Relaxed structures from a DFT study of Y in place of Zr at the 180° domain wall on (100) in polar orthorhombic (Pca21) ZrO2

They can include metastable forms and reference structures, such as a clean host or a free molecule. Learned potentials proposed many of the starting structures, and made any amorphous part.

The defect with the wall at one place (O128YZr63, charge -1), relaxed in r2SCAN+rVV10:
192
Lattice="5.0826 5.0604 0 -5.0826 5.0604 0 0.0006 -0.3005 42.2086" pbc="T T T"
O -1.292 3.888 0.135
O 3.791 3.888 0.135
O -3.866 6.152 0.477
O 1.216 6.152 0.476
Zr -0.186 2.451 1.168
Zr -0.186 7.512 1.168
Zr -2.692 4.818 1.464
Zr 2.39 4.818 1.464
O -1.039 5.917 2.119
O 4.043 5.917 2.119
O 1.111 3.463 2.494
O 1.111 8.523 2.494
O -1.436 3.484 2.759
O -1.436 8.545 2.759
O -3.509 5.875 3.194
O 1.573 5.875 3.194
Zr -0.184 4.847 3.801
Zr -0.184 9.907 3.801
Zr 2.37 2.458 4.109
Zr 2.37 7.519 4.109
O -0.914 1.463 4.689
O -0.914 6.523 4.689
O 1.113 3.842 5.146
O 1.113 8.902 5.146
O -1.433 3.845 5.378
O 3.65 3.845 5.378
O -3.441 6.527 5.863
O 1.641 6.527 5.863
Zr -0.169 2.49 6.439
Zr -0.169 7.551 6.439
Zr -2.703 4.848 6.755
Zr 2.379 4.848 6.755
O -0.88 5.852 7.293
O 4.202 5.852 7.293
O 1.119 3.483 7.797
O 1.119 8.543 7.797
O -1.422 3.486 8.005
O -1.422 8.546 8.005
O -3.411 5.86 8.509
O 1.672 5.86 8.509
Zr -0.161 4.861 9.075
Zr 4.922 4.86 9.075
Zr 2.384 2.497 9.397
Zr 2.384 7.557 9.397
O -0.86 1.507 9.917
O -0.861 6.567 9.917
O -3.956 3.88 10.435
O 1.126 3.88 10.435
O -1.417 3.874 10.635
O 3.665 3.875 10.634
O -3.401 6.569 11.145
O 1.682 6.569 11.145
Zr -0.15 2.517 11.714
Zr -0.15 7.577 11.713
Zr -2.688 4.873 12.036
Zr 2.393 4.873 12.036
O -0.854 0.813 12.548
O -0.852 5.872 12.546
O 1.133 3.502 13.07
O 1.133 8.562 13.07
O -1.406 3.513 13.273
O -1.407 8.572 13.269
O -3.393 5.881 13.773
O 1.69 5.881 13.773
Zr -0.144 4.883 14.354
Zr 4.939 4.882 14.352
Zr 2.398 2.52 14.672
Zr 2.4 7.581 14.675
O -0.849 1.524 15.188
O -0.853 6.585 15.182
O -3.938 3.907 15.7
O 1.143 3.904 15.699
O -1.399 3.888 15.919
O 3.685 3.893 15.907
O -3.403 6.586 16.397
O 1.68 6.584 16.391
Zr -0.131 2.538 17.001
Zr -0.13 7.601 16.993
Zr -2.675 4.905 17.317
Zr 2.404 4.9 17.306
O -0.88 0.86 17.842
O -0.863 5.915 17.825
O 1.153 3.535 18.323
O 1.152 8.594 18.327
O -1.381 3.561 18.581
O -1.388 8.592 18.554
O -3.436 5.94 19.003
O 1.653 5.934 18.989
Zr -0.121 4.928 19.645
Zr 4.952 4.906 19.644
Zr 2.396 2.539 19.942
Zr -2.659 2.532 19.954
O -0.858 1.535 20.516
O -0.998 6.499 20.515
O -3.898 3.925 20.936
O 1.12 3.875 20.959
O 3.657 3.972 21.174
O -1.384 3.893 21.29
O 1.642 6.471 21.518
O 1.569 1.487 21.628
Zr -0.084 2.543 22.321
Y -0.062 7.582 22.34
Zr 2.429 4.931 22.537
Zr -2.66 4.957 22.569
O -1.347 1.266 23.279
O -1.378 6.245 23.429
O 1.269 3.595 23.6
O -3.75 3.645 23.697
O -1.217 3.694 23.908
O 3.799 3.762 23.938
O 1.17 1.077 24.209
O 1.245 6.097 24.177
Zr -2.402 2.342 24.91
Zr -2.43 7.398 24.911
Zr 0.08 4.762 25.165
Zr 0.11 9.78 25.196
O -1.582 5.808 25.924
O 3.523 5.813 25.889
O 1.361 3.398 26.241
O 1.377 8.424 26.277
O -1.164 3.386 26.53
O -1.167 8.438 26.542
O 0.914 5.796 26.945
O 0.92 0.726 26.963
Zr -2.409 4.745 27.547
Zr 2.665 4.754 27.527
Zr 0.118 2.371 27.832
Zr 0.12 7.43 27.848
O -1.664 6.414 28.483
O 3.411 6.422 28.464
O -3.706 3.74 28.925
O 1.378 3.739 28.905
O -1.157 3.75 29.153
O 3.921 3.756 29.154
O 0.856 1.371 29.638
O 0.866 6.424 29.637
Zr -2.414 2.384 30.175
Zr -2.417 7.447 30.173
Zr -4.958 4.747 30.49
Zr 0.124 4.747 30.489
O -1.686 5.763 31.082
O 3.396 5.762 31.08
O 1.389 3.395 31.562
O 1.39 8.452 31.566
O -1.153 3.384 31.782
O -1.153 8.445 31.783
O 0.849 0.704 32.285
O 0.848 5.764 32.285
Zr -2.408 4.767 32.813
Zr 2.674 4.768 32.813
Zr 0.136 2.401 33.132
Zr 0.135 7.462 33.132
O -1.688 6.459 33.71
O 3.395 6.459 33.709
O -3.687 3.775 34.202
O 1.396 3.774 34.2
O -1.145 3.779 34.418
O 3.938 3.779 34.418
O 0.86 1.407 34.916
O 0.861 6.467 34.916
Zr -2.404 2.414 35.455
Zr 2.679 2.413 35.455
Zr -4.938 4.773 35.769
Zr 0.144 4.773 35.769
O -1.662 5.798 36.353
O 3.42 5.798 36.352
O -3.675 3.419 36.832
O 1.408 3.42 36.831
O -1.137 3.421 37.068
O -1.138 8.481 37.068
O 0.892 0.741 37.523
O 0.892 5.801 37.522
Zr -2.394 4.804 38.101
Zr 2.688 4.805 38.1
Zr 0.16 2.415 38.408
Zr 0.16 7.476 38.408
O -1.596 1.387 39.021
O -1.596 6.447 39.021
O -3.672 3.777 39.453
O 1.411 3.777 39.453
O -1.136 3.8 39.718
O 3.947 3.8 39.719
O 1.016 1.345 40.094
O 1.016 6.405 40.094
Zr -2.415 2.444 40.746
Zr 2.668 2.444 40.746
Zr -4.921 4.811 41.041
Zr 0.162 4.811 41.041
O -1.241 1.11 41.737
O -1.241 6.171 41.737
O 1.267 3.374 42.077
O 1.267 8.435 42.077

The defect with the wall at one place (O128YZr63, charge -1), relaxed in r2SCAN+rVV10:
192
Lattice="5.0826 5.0604 0 -5.0826 5.0604 0 0.0006 -0.3005 42.2086" pbc="T T T"
O -1.287 3.886 0.133
O 3.795 3.886 0.133
O -3.864 6.136 0.492
O 1.219 6.136 0.492
Zr -0.203 2.422 1.165
Zr -0.203 7.482 1.165
Zr -2.705 4.777 1.472
Zr 2.377 4.777 1.472
O -1.045 5.874 2.117
O 4.037 5.874 2.117
O 1.101 3.405 2.499
O 1.101 8.466 2.499
O -1.451 3.432 2.755
O -1.45 8.493 2.755
O -3.519 5.807 3.204
O 1.564 5.807 3.205
Zr -0.195 4.779 3.803
Zr -0.195 9.839 3.803
Zr 2.358 2.393 4.112
Zr 2.358 7.453 4.112
O -0.929 1.389 4.688
O -0.93 6.449 4.688
O 1.093 3.76 5.151
O 1.093 8.82 5.151
O -1.448 3.763 5.376
O 3.635 3.763 5.376
O -3.452 6.441 5.864
O 1.631 6.441 5.864
Zr -0.19 2.39 6.44
Zr -0.19 7.451 6.439
Zr -2.725 4.752 6.755
Zr 2.357 4.752 6.755
O -0.894 5.744 7.29
O 4.188 5.744 7.291
O 1.099 3.371 7.798
O 1.1 8.431 7.798
O -1.446 3.372 8.001
O -1.446 8.432 8
O -3.434 5.74 8.509
O 1.649 5.74 8.509
Zr -0.182 4.731 9.073
Zr -0.182 9.791 9.073
Zr 2.362 2.374 9.396
Zr 2.362 7.434 9.396
O -0.884 1.375 9.912
O -0.884 6.436 9.911
O 1.098 3.741 10.437
O 1.099 8.801 10.437
O -1.441 3.735 10.63
O 3.641 3.736 10.629
O -3.42 6.425 11.143
O 1.663 6.425 11.143
Zr -0.181 2.358 11.709
Zr -0.181 7.418 11.709
Zr -2.719 4.719 12.033
Zr 2.362 4.719 12.033
O -0.873 5.703 12.538
O 4.207 5.705 12.54
O 1.103 3.331 13.07
O 1.104 8.391 13.069
O -1.441 3.34 13.261
O -1.441 8.399 13.257
O -3.42 5.701 13.774
O 1.663 5.7 13.775
Zr -0.174 4.694 14.348
Zr -0.174 9.753 14.346
Zr 2.368 2.341 14.668
Zr 2.37 7.4 14.671
O -0.872 1.341 15.171
O -0.876 6.404 15.164
O 1.105 3.709 15.703
O 1.106 8.77 15.702
O -1.434 3.693 15.899
O 3.647 3.701 15.891
O -3.418 6.389 16.399
O 1.67 6.389 16.401
Zr -0.171 2.32 16.985
Zr -0.172 7.383 16.981
Zr -2.712 4.692 17.309
Zr 2.367 4.686 17.306
O -0.862 5.664 17.786
O 4.198 5.677 17.811
O 1.115 3.298 18.33
O 1.113 8.359 18.329
O -1.428 3.315 18.544
O -1.432 8.353 18.52
O -3.427 5.685 19.021
O 1.653 5.677 19.032
Zr -0.165 4.66 19.622
Zr -0.164 9.708 19.623
Zr 2.371 2.31 19.941
Zr 2.397 7.364 19.945
O -0.812 1.327 20.44
O -0.947 6.299 20.43
O 1.145 8.75 20.945
O 1.09 3.661 20.982
O 3.618 3.722 21.133
O -1.426 3.645 21.24
O 1.78 6.311 21.631
O -3.425 6.354 21.688
Zr -0.162 2.265 22.269
Y -0.136 7.302 22.302
Zr 2.392 4.646 22.562
Zr -2.729 4.663 22.584
O 4.158 5.644 23.149
O -1.06 5.596 23.276
O 1.105 3.325 23.61
O 1.157 8.436 23.701
O -1.402 3.175 23.903
O -1.455 8.382 23.95
O 1.439 5.783 24.231
O -3.626 5.802 24.278
Zr -0.174 4.607 24.89
Zr -0.141 9.713 24.925
Zr 2.367 2.274 25.21
Zr 2.324 7.333 25.209
O -1.335 5.956 25.948
O 3.719 5.952 25.911
O -3.83 3.716 26.294
O 1.262 3.707 26.261
O -1.271 3.478 26.531
O -1.261 8.546 26.561
O 1.289 1.222 26.897
O 1.294 6.289 26.89
Zr -2.374 4.928 27.542
Zr 2.705 4.929 27.541
Zr 0.132 2.57 27.84
Zr 0.129 7.627 27.853
O -1.514 1.454 28.526
O -1.519 6.514 28.542
O -3.666 3.91 28.912
O 1.415 3.909 28.898
O -1.122 3.894 29.163
O 3.958 3.895 29.175
O 0.947 1.505 29.617
O 0.956 6.558 29.615
Zr -2.367 2.52 30.178
Zr 2.712 2.519 30.181
Zr -4.918 4.909 30.489
Zr 0.162 4.91 30.488
O -1.63 5.912 31.112
O 3.452 5.913 31.109
O -3.659 3.528 31.555
O 1.421 3.533 31.552
O -1.115 3.519 31.788
O -1.116 8.58 31.792
O 0.901 0.839 32.279
O 0.899 5.898 32.278
Zr -2.375 4.878 32.819
Zr 2.706 4.88 32.818
Zr 0.163 2.519 33.131
Zr 0.163 7.58 33.132
O -1.645 1.501 33.719
O -1.646 6.56 33.721
O -3.657 3.872 34.201
O 1.426 3.872 34.199
O -1.119 3.877 34.423
O 3.963 3.877 34.424
O 0.89 1.497 34.915
O 0.892 6.557 34.915
Zr -2.373 2.496 35.459
Zr 2.709 2.496 35.459
Zr -4.91 4.861 35.771
Zr 0.173 4.861 35.77
O -1.639 5.874 36.358
O 3.443 5.874 36.358
O -3.653 3.49 36.833
O 1.429 3.491 36.832
O -1.112 3.491 37.067
O -1.112 8.551 37.068
O 0.918 0.805 37.524
O 0.918 5.866 37.524
Zr -2.375 4.858 38.102
Zr 2.707 4.858 38.102
Zr 0.177 2.47 38.409
Zr 0.177 7.531 38.409
O -1.577 1.441 39.014
O -1.577 6.501 39.014
O -3.65 3.815 39.458
O 1.433 3.815 39.457
O -1.119 3.845 39.717
O 3.963 3.845 39.717
O 1.03 1.373 40.097
O 1.03 6.434 40.097
Zr -2.394 2.472 40.741
Zr 2.688 2.472 40.741
Zr -4.897 4.828 41.047
Zr 0.186 4.828 41.047
O -1.235 1.114 41.724
O -1.235 6.174 41.724
O 1.269 3.364 42.081
O 1.269 8.424 42.081

The defect with the wall at one place (O128YZr63, charge -1), relaxed in r2SCAN+rVV10:
192
Lattice="5.0826 5.0604 0 -5.0826 5.0604 0 0.0006 -0.3005 42.2086" pbc="T T T"
O -1.295 3.889 0.137
O 3.788 3.889 0.137
O -3.867 6.157 0.474
O 1.216 6.157 0.474
Zr -0.187 2.455 1.17
Zr -0.187 7.515 1.17
Zr -2.695 4.823 1.462
Zr 2.388 4.823 1.463
O -1.044 5.924 2.118
O 4.038 5.924 2.118
O 1.106 3.472 2.494
O 1.106 8.533 2.494
O -1.44 3.491 2.759
O -1.44 8.552 2.759
O -3.516 5.885 3.191
O 1.567 5.885 3.191
Zr -0.192 4.859 3.801
Zr 4.89 4.858 3.801
Zr 2.361 2.47 4.108
Zr 2.361 7.53 4.108
O -0.924 1.475 4.687
O -0.924 6.536 4.687
O 1.103 3.855 5.145
O 1.103 8.915 5.145
O -1.444 3.858 5.375
O 3.639 3.859 5.375
O -3.453 6.541 5.861
O 1.629 6.541 5.861
Zr -0.182 2.505 6.437
Zr -0.182 7.565 6.437
Zr -2.717 4.862 6.753
Zr 2.366 4.861 6.753
O -0.894 5.867 7.289
O 4.188 5.867 7.289
O 1.103 3.5 7.796
O 1.103 8.56 7.796
O -1.438 3.501 8.001
O -1.438 8.562 8
O -3.426 5.877 8.505
O 1.657 5.877 8.506
Zr -0.18 4.881 9.071
Zr 4.903 4.88 9.071
Zr 2.365 2.517 9.394
Zr 2.365 7.577 9.394
O -0.877 1.53 9.911
O -0.877 6.59 9.911
O -3.978 3.902 10.434
O 1.105 3.902 10.434
O -1.439 3.897 10.627
O 3.643 3.898 10.627
O -3.42 6.593 11.142
O 1.663 6.594 11.142
Zr -0.173 2.541 11.708
Zr -0.173 7.601 11.708
Zr -2.712 4.895 12.032
Zr 2.37 4.895 12.031
O -0.873 0.832 12.537
O -0.871 5.891 12.535
O 1.106 3.526 13.07
O 1.106 8.586 13.07
O -1.434 3.534 13.26
O -1.434 8.594 13.256
O -3.41 5.904 13.772
O 1.672 5.902 13.774
Zr -0.173 4.911 14.346
Zr 4.91 4.91 14.344
Zr 2.37 2.552 14.667
Zr 2.372 7.609 14.67
O -0.863 1.564 15.169
O -0.866 6.627 15.162
O -3.971 3.938 15.701
O 1.11 3.938 15.703
O -1.434 3.924 15.893
O 3.648 3.932 15.887
O 1.668 1.566 16.401
O 1.674 6.627 16.405
Zr -0.164 2.572 16.984
Zr -0.166 7.634 16.98
Zr -2.705 4.934 17.308
Zr 2.375 4.928 17.308
O -0.876 0.867 17.805
O -0.853 5.912 17.777
O 1.115 3.559 18.336
O 1.114 8.62 18.334
O -1.425 3.574 18.536
O 3.655 3.553 18.515
O 1.673 5.941 19.041
O -3.406 5.952 19.024
Zr -0.166 4.944 19.616
Zr 4.922 4.934 19.618
Zr -2.683 2.582 19.946
Zr 2.373 2.587 19.944
O -0.79 1.628 20.429
O -0.92 6.608 20.407
O -3.926 3.997 20.948
O 1.098 3.969 20.991
O 3.619 4.032 21.119
O -1.423 3.951 21.211
O 1.688 1.613 21.715
O 1.803 6.634 21.663
Zr -0.158 2.599 22.257
Y -0.14 7.645 22.285
Zr 2.399 4.948 22.566
Zr -2.71 4.958 22.591
O -0.86 0.895 23.124
O -0.975 5.884 23.207
O 1.102 3.623 23.63
O 1.15 8.739 23.715
O -1.417 3.525 23.878
O 3.622 3.667 23.936
O -3.485 6.047 24.342
O 1.578 6.034 24.298
Zr -0.189 4.978 24.883
Zr 4.922 5.013 24.916
Zr -2.75 2.616 25.215
Zr 2.363 2.622 25.22
O -0.989 1.574 25.856
O -0.967 6.641 25.853
O -3.985 3.981 26.302
O 1.108 3.973 26.272
O -1.437 4.003 26.533
O 3.655 3.993 26.571
O 1.494 1.542 26.937
O 1.503 6.601 26.928
Zr -0.16 2.642 27.542
Zr -0.156 7.693 27.557
Zr 2.358 5.006 27.846
Zr -2.733 5.006 27.85
O -1.318 1.307 28.58
O -1.323 6.363 28.583
O 1.246 3.572 28.901
O 1.25 8.629 28.911
O -1.277 3.79 29.169
O 3.806 3.787 29.185
O -3.774 6.042 29.53
O 1.309 6.047 29.526
Zr -2.38 2.352 30.184
Zr -2.384 7.411 30.188
Zr 0.122 4.72 30.474
Zr 0.121 9.777 30.481
O -1.513 5.834 31.177
O 3.569 5.835 31.177
O 1.404 3.374 31.528
O 1.406 8.432 31.533
O -1.131 3.393 31.802
O -1.133 8.453 31.809
O 0.955 0.724 32.239
O 0.953 5.784 32.237
Zr -2.379 4.76 32.82
Zr 2.702 4.762 32.82
Zr 0.152 2.366 33.121
Zr 0.152 7.426 33.123
O -1.628 6.418 33.752
O 3.454 6.42 33.751
O -3.675 3.746 34.179
O 1.408 3.745 34.177
O -1.131 3.754 34.431
O 3.951 3.754 34.433
O 0.904 1.371 34.897
O 0.906 6.43 34.896
Zr -2.389 2.4 35.462
Zr -2.39 7.46 35.462
Zr -4.93 4.762 35.766
Zr 0.152 4.761 35.765
O -1.633 5.796 36.371
O 3.45 5.797 36.371
O -3.67 3.414 36.822
O 1.412 3.415 36.822
O -1.133 3.414 37.076
O -1.133 8.474 37.077
O 0.912 0.741 37.515
O 0.912 5.801 37.515
Zr -2.387 4.798 38.106
Zr 2.695 4.798 38.105
Zr 0.163 2.404 38.407
Zr 0.163 7.465 38.407
O -1.584 1.375 39.031
O -1.584 6.435 39.031
O -3.672 3.768 39.448
O 1.411 3.768 39.448
O -1.135 3.792 39.722
O 3.947 3.792 39.723
O 1.023 1.335 40.091
O 1.023 6.395 40.091
Zr -2.415 2.441 40.75
Zr 2.668 2.441 40.75
Zr -4.924 4.81 41.04
Zr 0.159 4.811 41.039
O -1.239 1.11 41.74
O -1.239 6.17 41.74
O 1.264 3.377 42.075
O 1.264 8.438 42.075
